Relaxed crystal structures

ZnV3O6 (P1), relaxed in r2SCAN+U:
{"group": "P1", "cell": {"a": 4.976, "b": 5.081, "c": 5.394, "alpha": 116.18, "beta": 91.83, "gamma": 119.05}, "sites": [["Zn", "1a", 0, 0, 0], ["V", "1a", 0.2, 0.4436, 0.6523], ["V", "1a", 0.5256, 0.0459, 0.563], ["V", "1a", 0.7063, 0.4432, 0.1689], ["O", "1a", 0.1167, 0.5948, 0.3929], ["O", "1a", 0.3232, 0.2616, 0.8553], ["O", "1a", 0.4214, 0.2598, 0.3749], ["O", "1a", 0.5974, 0.9456, 0.8674], ["O", "1a", 0.7743, 0.9315, 0.3784], ["O", "1a", 0.9169, 0.5334, 0.8657]]}

V2O3 (P21/c), relaxed in r2SCAN+U:
{"group": "P2_1/c", "cell": {"a": 5.061, "b": 5.235, "c": 9.012, "beta": 124.69}, "sites": [["V", "4e", 0.1357, 0.028, 0.3916], ["V", "4e", 0.3604, 0.033, 0.1078], ["O", "4e", 0.0376, 0.607, 0.6493], ["O", "4e", 0.2651, 0.103, 0.6558], ["O", "4e", 0.4506, 0.7481, 0.9989]]}

ZnV7O12 (P1), relaxed in r2SCAN+U:
{"group": "P1", "cell": {"a": 7.402, "b": 5.08, "c": 5.233, "alpha": 91.62, "beta": 89.97, "gamma": 89.36}, "sites": [["Zn", "1a", 0.1215, 0.7535, 0.0115], ["V", "1a", 0.396, 0.7522, 0.5308], ["V", "1a", 0.8921, 0.7448, 0.4654], ["V", "1a", 0.6128, 0.7449, 0.9663], ["V", "1a", 0.8927, 0.2478, 0.9732], ["V", "1a", 0.6086, 0.2464, 0.4697], ["V", "1a", 0.1049, 0.2539, 0.5244], ["V", "1a", 0.3874, 0.2524, 0.029], ["O", "1a", 0.8417, 0.605, 0.1097], ["O", "1a", 0.6554, 0.8932, 0.597], ["O", "1a", 0.1537, 0.5826, 0.4246], ["O", "1a", 0.3595, 0.8929, 0.8946], ["O", "1a", 0.1525, 0.3737, 0.9005], ["O", "1a", 0.3395, 0.1045, 0.4048], ["O", "1a", 0.8468, 0.3925, 0.6074], ["O", "1a", 0.6518, 0.1106, 0.103], ["O", "1a", 0.9969, 0.0519, 0.2585], ["O", "1a", 0.4991, 0.4547, 0.747], ["O", "1a", 1.0026, 0.9623, 0.7374], ["O", "1a", 0.4951, 0.5442, 0.2453]]}

V7O12 (R3c), relaxed in r2SCAN+U:
{"group": "R3c", "cell": {"a": 10.002, "c": 13.798}, "sites": [["V", "6a", 0, 0, 0.163], ["V", "18b", 0.5002, 0.0084, 0.1565], ["V", "18b", 0.5032, 0.0035, 0.3577], ["O", "18b", 0.831, 0.9902, 0.2468], ["O", "18b", 0.3484, 0.0063, 0.2577], ["O", "18b", 0.8696, 0.5149, 0.2641], ["O", "18b", 0.3408, 0.5003, 0.2557]]}

ZnV3O6 (Pc), relaxed in r2SCAN+U:
{"group": "Pc", "cell": {"a": 5.524, "b": 5.108, "c": 7.229, "beta": 95.54}, "sites": [["Zn", "2a", 0.785, 0.4948, 0.851], ["V", "2a", 0.325, 0.0067, 0.3294], ["V", "2a", 0.7392, -0.0167, 0.1334], ["V", "2a", 0.2285, 0.5109, 0.641], ["O", "2a", 0.6798, 0.8694, 0.3884], ["O", "2a", 0.3854, 0.8396, 0.0809], ["O", "2a", 0.5247, 0.2928, 0.2278], ["O", "2a", 0.2171, 0.3393, 0.8895], ["O", "2a", 0.8948, 0.3503, 0.5905], ["O", "2a", 0.0518, 0.8421, 0.7335]]}

V2O3 (C2/c), relaxed in r2SCANh:
{"group": "C2/c", "cell": {"a": 8.595, "b": 5.051, "c": 5.525, "beta": 123.32}, "sites": [["V", "8f", 0.0954, 0.2469, 0.0481], ["O", "4e", 0, 0.0691, 0.25], ["O", "8f", 0.1529, 0.4006, 0.7582]]}
